Relaxed structures from a DFT study of BC adsorbed on Ni/Si-terminated NiSi(111)

They can include metastable forms and reference structures, such as a clean host or a free molecule. Learned potentials proposed many of the starting structures, and made any amorphous part.

A slab (BCNi42Si48), relaxed in rev-vdW-DF2 with the first 51 atoms held:
92
Lattice="12.2077 0 0 -3.6401 9.4845 0 0 0 22.5" pbc="T T F"
Si 10.925 0.632 6
Si 5.643 3.794 6
Si 0.36 6.955 6
Ni 10.224 2.833 6.214
Ni 4.942 5.995 6.214
Ni -0.341 9.156 6.214
Si 5.426 0.475 6.349
Si 0.144 3.637 6.349
Si 7.069 6.798 6.349
Si 1.746 1.488 6.425
Si 8.671 4.65 6.425
Si 3.389 7.811 6.425
Ni 3.874 2.291 6.56
Ni -1.409 5.453 6.56
Ni 5.516 8.614 6.56
Si 8.455 1.331 6.774
Si 3.172 4.492 6.774
Si -2.11 7.654 6.774
Ni 6.365 2.25 7.511
Ni 1.083 5.412 7.511
Ni 8.008 8.573 7.511
Ni -0.119 1.743 7.78
Ni 6.806 4.905 7.78
Ni 1.523 8.066 7.78
Si 9.998 2.662 8.517
Si 4.716 5.824 8.517
Si -0.567 8.985 8.517
Ni 2.372 1.702 8.731
Ni 9.297 4.863 8.731
Ni 4.015 8.025 8.731
Si 6.102 0.357 8.942
Si 4.499 2.505 8.866
Si 0.82 3.518 8.942
Si -0.783 5.667 8.866
Si 7.745 6.68 8.942
Si 6.142 8.828 8.866
Ni 8.229 1.16 9.077
Ni 2.947 4.321 9.077
Ni -2.336 7.483 9.077
Si 0.603 0.2 9.291
Si 7.528 3.361 9.291
Si 2.246 6.522 9.291
Ni 10.721 1.119 10.028
Ni 5.438 4.28 10.028
Ni 0.156 7.441 10.028
Ni 4.236 0.612 10.297
Ni -1.046 3.773 10.297
Ni 5.879 6.934 10.297
Si 2.147 1.531 11.033
Si 9.072 4.692 11.033
Si 3.789 7.854 11.033
Ni 6.734 0.57 11.227
Ni 1.438 3.719 11.231
Ni 8.345 6.861 11.267
Si 8.874 1.369 11.425
Si 3.579 4.511 11.407
Si -1.714 7.68 11.406
Si 5.18 2.369 11.468
Si -0.102 5.532 11.458
Si 6.8 8.697 11.494
Ni 0.374 0.004 11.586
Ni 7.318 3.175 11.593
Ni 2.027 6.329 11.58
Si -0.321 2.224 11.793
Si 6.559 5.376 11.813
Si 1.335 8.55 11.784
Ni -0.783 9.463 12.532
Ni 9.796 3.17 12.576
Ni 4.482 6.312 12.561
Ni 3.295 2.602 12.833
Ni -1.977 5.794 12.807
Ni 4.921 8.984 12.856
Si 6.526 0.264 13.618
Si 1.271 3.421 13.602
Ni 5.685 2.509 13.701
Ni 0.45 5.663 13.677
Si 8.147 6.601 13.658
Ni 7.366 8.809 13.745
Si 0.949 0.023 13.941
Si 2.566 6.383 13.95
Si 9.518 1.271 14.041
Ni -0.482 1.856 13.992
Si 7.814 3.13 13.978
Si 4.105 4.4 14.029
Si -1.043 7.575 14.023
Ni 1.143 8.178 13.975
Ni 6.248 5.118 14.051
Si 4.175 0.893 14.256
Si 5.704 7.345 14.312
Si -0.982 4.064 14.431
B 9.391 4.805 14.392
C 7.99 4.9 14.758

A slab (BCNi42Si48), relaxed in rev-vdW-DF2 with the first 51 atoms held:
92
Lattice="12.2077 0 0 -3.6401 9.4845 0 0 0 22.5" pbc="T T F"
Si 10.925 0.632 6
Si 5.643 3.794 6
Si 0.36 6.955 6
Ni 10.224 2.833 6.214
Ni 4.942 5.995 6.214
Ni -0.341 9.156 6.214
Si 5.426 0.475 6.349
Si 0.144 3.637 6.349
Si 7.069 6.798 6.349
Si 1.746 1.488 6.425
Si 8.671 4.65 6.425
Si 3.389 7.811 6.425
Ni 3.874 2.291 6.56
Ni -1.409 5.453 6.56
Ni 5.516 8.614 6.56
Si 8.455 1.331 6.774
Si 3.172 4.492 6.774
Si -2.11 7.654 6.774
Ni 6.365 2.25 7.511
Ni 1.083 5.412 7.511
Ni 8.008 8.573 7.511
Ni -0.119 1.743 7.78
Ni 6.806 4.905 7.78
Ni 1.523 8.066 7.78
Si 9.998 2.662 8.517
Si 4.716 5.824 8.517
Si -0.567 8.985 8.517
Ni 2.372 1.702 8.731
Ni 9.297 4.863 8.731
Ni 4.015 8.025 8.731
Si 6.102 0.357 8.942
Si 4.499 2.505 8.866
Si 0.82 3.518 8.942
Si -0.783 5.667 8.866
Si 7.745 6.68 8.942
Si 6.142 8.828 8.866
Ni 8.229 1.16 9.077
Ni 2.947 4.321 9.077
Ni -2.336 7.483 9.077
Si 0.603 0.2 9.291
Si 7.528 3.361 9.291
Si 2.246 6.522 9.291
Ni 10.721 1.119 10.028
Ni 5.438 4.28 10.028
Ni 0.156 7.441 10.028
Ni 4.236 0.612 10.297
Ni -1.046 3.773 10.297
Ni 5.879 6.934 10.297
Si 2.147 1.531 11.033
Si 9.072 4.692 11.033
Si 3.789 7.854 11.033
Ni 6.703 0.559 11.234
Ni 8.351 6.896 11.223
Ni 1.447 3.721 11.255
Si 8.835 1.357 11.396
Si 3.591 4.508 11.417
Si -0.073 5.539 11.422
Si -1.697 7.663 11.424
Si 5.195 2.372 11.519
Si 6.779 8.71 11.492
Ni 7.323 3.215 11.619
Ni 2.046 6.334 11.581
Ni -3.262 9.461 11.565
Si -0.298 2.208 11.782
Si 6.614 5.41 11.811
Si 1.294 8.549 11.816
Ni 9.806 3.114 12.457
Ni 4.483 6.328 12.54
Ni -1.935 5.686 12.689
Ni -0.887 9.41 12.729
Ni 3.304 2.612 12.865
Ni 4.871 8.998 12.859
Si 6.5 0.287 13.631
Si 1.258 3.389 13.639
Ni 0.52 5.627 13.639
Si 8.023 6.946 13.564
Ni 7.255 9.059 13.728
Ni 5.786 2.611 13.761
Si 0.85 0.349 13.888
Si 2.602 6.441 13.935
Si 9.369 1.391 14.025
Ni -0.624 1.981 13.974
Si 4.206 4.433 14.048
Ni 6.371 5.146 13.993
Ni 1.088 8.197 14.015
Si 7.989 3.448 14.075
Si -1.04 7.34 14.105
Si 4.233 0.975 14.276
Si -1.079 4.123 14.345
Si 5.705 7.346 14.316
C 9.533 6.482 14.48
B 9.339 4.985 14.642

A slab (BCNi42Si48), relaxed in rev-vdW-DF2 with the first 51 atoms held:
92
Lattice="12.2077 0 0 -3.6401 9.4845 0 0 0 22.5" pbc="T T F"
Si 10.925 0.632 6
Si 5.643 3.794 6
Si 0.36 6.955 6
Ni 10.224 2.833 6.214
Ni 4.942 5.995 6.214
Ni -0.341 9.156 6.214
Si 5.426 0.475 6.349
Si 0.144 3.637 6.349
Si 7.069 6.798 6.349
Si 1.746 1.488 6.425
Si 8.671 4.65 6.425
Si 3.389 7.811 6.425
Ni 3.874 2.291 6.56
Ni -1.409 5.453 6.56
Ni 5.516 8.614 6.56
Si 8.455 1.331 6.774
Si 3.172 4.492 6.774
Si -2.11 7.654 6.774
Ni 6.365 2.25 7.511
Ni 1.083 5.412 7.511
Ni 8.008 8.573 7.511
Ni -0.119 1.743 7.78
Ni 6.806 4.905 7.78
Ni 1.523 8.066 7.78
Si 9.998 2.662 8.517
Si 4.716 5.824 8.517
Si -0.567 8.985 8.517
Ni 2.372 1.702 8.731
Ni 9.297 4.863 8.731
Ni 4.015 8.025 8.731
Si 6.102 0.357 8.942
Si 4.499 2.505 8.866
Si 0.82 3.518 8.942
Si -0.783 5.667 8.866
Si 7.745 6.68 8.942
Si 6.142 8.828 8.866
Ni 8.229 1.16 9.077
Ni 2.947 4.321 9.077
Ni -2.336 7.483 9.077
Si 0.603 0.2 9.291
Si 7.528 3.361 9.291
Si 2.246 6.522 9.291
Ni 10.721 1.119 10.028
Ni 5.438 4.28 10.028
Ni 0.156 7.441 10.028
Ni 4.236 0.612 10.297
Ni -1.046 3.773 10.297
Ni 5.879 6.934 10.297
Si 2.147 1.531 11.033
Si 9.072 4.692 11.033
Si 3.789 7.854 11.033
Ni 6.723 0.565 11.209
Ni 1.427 3.715 11.243
Ni 8.332 6.889 11.317
Si 8.859 1.357 11.413
Si 3.571 4.503 11.416
Si -1.709 7.666 11.395
Si 5.161 2.371 11.514
Si -0.102 5.531 11.486
Si 6.781 8.707 11.466
Ni -3.263 9.464 11.54
Ni 7.3 3.17 11.57
Ni 2.019 6.326 11.606
Si -0.314 2.199 11.776
Si 6.597 5.371 11.803
Si 1.347 8.56 11.786
Ni 9.76 3.136 12.539
Ni 4.495 6.306 12.541
Ni -0.818 9.475 12.607
Ni -1.978 5.76 12.771
Ni 4.894 8.965 12.843
Ni 3.263 2.625 12.874
Si 6.54 0.358 13.613
Si 1.215 3.435 13.637
Ni 5.724 2.591 13.734
Ni 7.36 8.925 13.658
Si 0.924 0.316 13.836
Ni 0.41 5.715 13.768
Si 8.119 6.707 13.803
Si 7.867 3.331 13.941
Si 9.41 1.274 14.044
Ni -0.603 1.87 13.976
Si 4.204 4.431 14.037
Ni 6.407 5.102 14.009
Si 2.577 6.38 13.95
Si -0.981 7.628 13.964
Ni 1.187 8.236 13.991
Si 5.781 7.321 14.248
Si 4.213 0.97 14.297
Si -1.135 3.935 14.348
C -2.464 6.738 14.662
B -1.46 5.696 14.931

A slab (BCNi42Si48), relaxed in rev-vdW-DF2 with the first 51 atoms held:
92
Lattice="12.2077 0 0 -3.6401 9.4845 0 0 0 22.5" pbc="T T F"
Si 10.925 0.632 6
Si 5.643 3.794 6
Si 0.36 6.955 6
Ni 10.224 2.833 6.214
Ni 4.942 5.995 6.214
Ni -0.341 9.156 6.214
Si 5.426 0.475 6.349
Si 0.144 3.637 6.349
Si 7.069 6.798 6.349
Si 1.746 1.488 6.425
Si 8.671 4.65 6.425
Si 3.389 7.811 6.425
Ni 3.874 2.291 6.56
Ni -1.409 5.453 6.56
Ni 5.516 8.614 6.56
Si 8.455 1.331 6.774
Si 3.172 4.492 6.774
Si -2.11 7.654 6.774
Ni 6.365 2.25 7.511
Ni 1.083 5.412 7.511
Ni 8.008 8.573 7.511
Ni -0.119 1.743 7.78
Ni 6.806 4.905 7.78
Ni 1.523 8.066 7.78
Si 9.998 2.662 8.517
Si 4.716 5.824 8.517
Si -0.567 8.985 8.517
Ni 2.372 1.702 8.731
Ni 9.297 4.863 8.731
Ni 4.015 8.025 8.731
Si 6.102 0.357 8.942
Si 4.499 2.505 8.866
Si 0.82 3.518 8.942
Si -0.783 5.667 8.866
Si 7.745 6.68 8.942
Si 6.142 8.828 8.866
Ni 8.229 1.16 9.077
Ni 2.947 4.321 9.077
Ni -2.336 7.483 9.077
Si 0.603 0.2 9.291
Si 7.528 3.361 9.291
Si 2.246 6.522 9.291
Ni 10.721 1.119 10.028
Ni 5.438 4.28 10.028
Ni 0.156 7.441 10.028
Ni 4.236 0.612 10.297
Ni -1.046 3.773 10.297
Ni 5.879 6.934 10.297
Si 2.147 1.531 11.033
Si 9.072 4.692 11.033
Si 3.789 7.854 11.033
Ni 6.725 0.559 11.249
Ni 1.405 3.743 11.221
Ni 8.37 6.881 11.208
Si 8.867 1.333 11.428
Si 3.563 4.477 11.44
Si -0.076 5.547 11.431
Si -1.709 7.626 11.412
Si 5.143 2.36 11.511
Ni 2.052 6.319 11.546
Si 6.829 8.688 11.476
Ni 7.289 3.157 11.575
Ni -3.233 9.468 11.6
Si -0.278 2.187 11.78
Si 6.637 5.387 11.772
Si 1.344 8.544 11.776
Ni 9.808 3.123 12.503
Ni -0.765 9.399 12.478
Ni 4.518 6.276 12.57
Ni 3.211 2.56 12.834
Ni -1.919 5.688 12.821
Ni 4.984 8.915 12.876
Si 6.577 0.263 13.639
Si 8.248 6.499 13.601
Ni 5.749 2.45 13.738
Ni 0.563 5.782 13.685
Ni 7.414 8.786 13.713
Si 2.699 6.791 13.813
Si 7.931 3.134 13.909
Si -0.733 3.952 13.912
Si 9.677 1.228 14.018
Ni -0.226 1.732 14.007
Si 4.359 4.318 14.008
Ni 6.506 4.966 13.965
Si -0.997 7.447 14.008
Ni 1.105 8.288 13.977
Si -2.634 9.102 14.068
Si 2.018 4.271 14.3
Si 5.897 7.178 14.264
Si 4.129 0.927 14.369
B 2.114 1.254 14.523
C 1.525 2.572 14.466

A slab (BCNi42Si48), relaxed in rev-vdW-DF2 with the first 51 atoms held:
92
Lattice="12.2077 0 0 -3.6401 9.4845 0 0 0 22.5" pbc="T T F"
Si 10.925 0.632 6
Si 5.643 3.794 6
Si 0.36 6.955 6
Ni 10.224 2.833 6.214
Ni 4.942 5.995 6.214
Ni -0.341 9.156 6.214
Si 5.426 0.475 6.349
Si 0.144 3.637 6.349
Si 7.069 6.798 6.349
Si 1.746 1.488 6.425
Si 8.671 4.65 6.425
Si 3.389 7.811 6.425
Ni 3.874 2.291 6.56
Ni -1.409 5.453 6.56
Ni 5.516 8.614 6.56
Si 8.455 1.331 6.774
Si 3.172 4.492 6.774
Si -2.11 7.654 6.774
Ni 6.365 2.25 7.511
Ni 1.083 5.412 7.511
Ni 8.008 8.573 7.511
Ni -0.119 1.743 7.78
Ni 6.806 4.905 7.78
Ni 1.523 8.066 7.78
Si 9.998 2.662 8.517
Si 4.716 5.824 8.517
Si -0.567 8.985 8.517
Ni 2.372 1.702 8.731
Ni 9.297 4.863 8.731
Ni 4.015 8.025 8.731
Si 6.102 0.357 8.942
Si 4.499 2.505 8.866
Si 0.82 3.518 8.942
Si -0.783 5.667 8.866
Si 7.745 6.68 8.942
Si 6.142 8.828 8.866
Ni 8.229 1.16 9.077
Ni 2.947 4.321 9.077
Ni -2.336 7.483 9.077
Si 0.603 0.2 9.291
Si 7.528 3.361 9.291
Si 2.246 6.522 9.291
Ni 10.721 1.119 10.028
Ni 5.438 4.28 10.028
Ni 0.156 7.441 10.028
Ni 4.236 0.612 10.297
Ni -1.046 3.773 10.297
Ni 5.879 6.934 10.297
Si 2.147 1.531 11.033
Si 9.072 4.692 11.033
Si 3.789 7.854 11.033
Ni 6.746 0.564 11.202
Ni 1.439 3.703 11.22
Ni 8.349 6.883 11.329
Si 8.871 1.349 11.408
Si 3.57 4.488 11.409
Si -1.716 7.677 11.444
Si 5.17 2.358 11.498
Si -0.093 5.53 11.462
Si 6.832 8.692 11.483
Ni 0.394 0.025 11.611
Ni 7.304 3.167 11.574
Ni 2.028 6.332 11.582
Si -0.342 2.236 11.788
Si 6.578 5.37 11.785
Si 1.355 8.561 11.766
Ni 4.465 6.285 12.523
Ni -0.766 9.473 12.526
Ni 9.74 3.134 12.564
Ni -1.956 5.749 12.807
Ni 4.939 8.94 12.828
Ni 3.269 2.609 12.865
Si 6.587 0.338 13.605
Si 1.246 3.479 13.623
Ni 5.699 2.539 13.728
Ni 0.426 5.712 13.722
Si 8.188 6.313 13.739
Ni 7.354 8.861 13.743
Si 7.825 3.227 13.949
Ni 1.252 8.192 13.949
Si 1.025 0.343 13.995
Si 9.473 1.233 14.04
Ni -0.561 1.941 13.978
Si 4.164 4.397 14.043
Ni 6.35 5.007 13.984
Si 2.576 6.31 13.966
Si -0.926 7.576 14.076
Si 4.224 0.888 14.23
Si 5.796 7.225 14.188
Si -1.111 4.127 14.251
B 8.816 7.883 14.784
C -2.114 8.46 15.164

A slab (BCNi42Si48), relaxed in rev-vdW-DF2 with the first 51 atoms held:
92
Lattice="12.2077 0 0 -3.6401 9.4845 0 0 0 22.5" pbc="T T F"
Si 10.925 0.632 6
Si 5.643 3.794 6
Si 0.36 6.955 6
Ni 10.224 2.833 6.214
Ni 4.942 5.995 6.214
Ni -0.341 9.156 6.214
Si 5.426 0.475 6.349
Si 0.144 3.637 6.349
Si 7.069 6.798 6.349
Si 1.746 1.488 6.425
Si 8.671 4.65 6.425
Si 3.389 7.811 6.425
Ni 3.874 2.291 6.56
Ni -1.409 5.453 6.56
Ni 5.516 8.614 6.56
Si 8.455 1.331 6.774
Si 3.172 4.492 6.774
Si -2.11 7.654 6.774
Ni 6.365 2.25 7.511
Ni 1.083 5.412 7.511
Ni 8.008 8.573 7.511
Ni -0.119 1.743 7.78
Ni 6.806 4.905 7.78
Ni 1.523 8.066 7.78
Si 9.998 2.662 8.517
Si 4.716 5.824 8.517
Si -0.567 8.985 8.517
Ni 2.372 1.702 8.731
Ni 9.297 4.863 8.731
Ni 4.015 8.025 8.731
Si 6.102 0.357 8.942
Si 4.499 2.505 8.866
Si 0.82 3.518 8.942
Si -0.783 5.667 8.866
Si 7.745 6.68 8.942
Si 6.142 8.828 8.866
Ni 8.229 1.16 9.077
Ni 2.947 4.321 9.077
Ni -2.336 7.483 9.077
Si 0.603 0.2 9.291
Si 7.528 3.361 9.291
Si 2.246 6.522 9.291
Ni 10.721 1.119 10.028
Ni 5.438 4.28 10.028
Ni 0.156 7.441 10.028
Ni 4.236 0.612 10.297
Ni -1.046 3.773 10.297
Ni 5.879 6.934 10.297
Si 2.147 1.531 11.033
Si 9.072 4.692 11.033
Si 3.789 7.854 11.033
Ni 1.426 3.734 11.224
Ni 8.346 6.882 11.234
Ni 6.729 0.56 11.255
Si 8.873 1.346 11.416
Si 5.209 2.377 11.422
Si 3.585 4.502 11.424
Si -1.731 7.681 11.396
Si -0.147 5.549 11.492
Si 6.838 8.695 11.52
Ni 0.398 0.053 11.619
Ni 7.328 3.173 11.582
Ni 2.02 6.299 11.564
Si -0.311 2.248 11.811
Si 6.577 5.388 11.816
Si 1.345 8.531 11.781
Ni 9.765 3.167 12.541
Ni -0.759 9.438 12.456
Ni 3.348 2.525 12.688
Ni 4.395 6.249 12.729
Ni -2.054 5.838 12.859
Ni 4.947 8.935 12.865
Si 6.54 0.228 13.639
Ni 5.802 2.466 13.64
Si 1.097 3.783 13.565
Si 8.142 6.612 13.631
Ni 0.33 5.898 13.728
Ni 7.427 8.935 13.762
Si 7.884 3.281 13.935
Si 2.493 6.674 13.886
Si 9.487 1.272 14.049
Ni -0.555 1.985 13.994
Ni 6.37 5.036 14.015
Si -1.197 7.715 14.025
Ni 1.018 8.304 13.974
Si 1.064 0.288 14.075
Si 4.242 4.178 14.104
Si 4.203 0.962 14.344
Si -1.221 4.185 14.315
Si 5.875 7.298 14.278
C 2.608 3.321 14.481
B 2.414 1.824 14.643
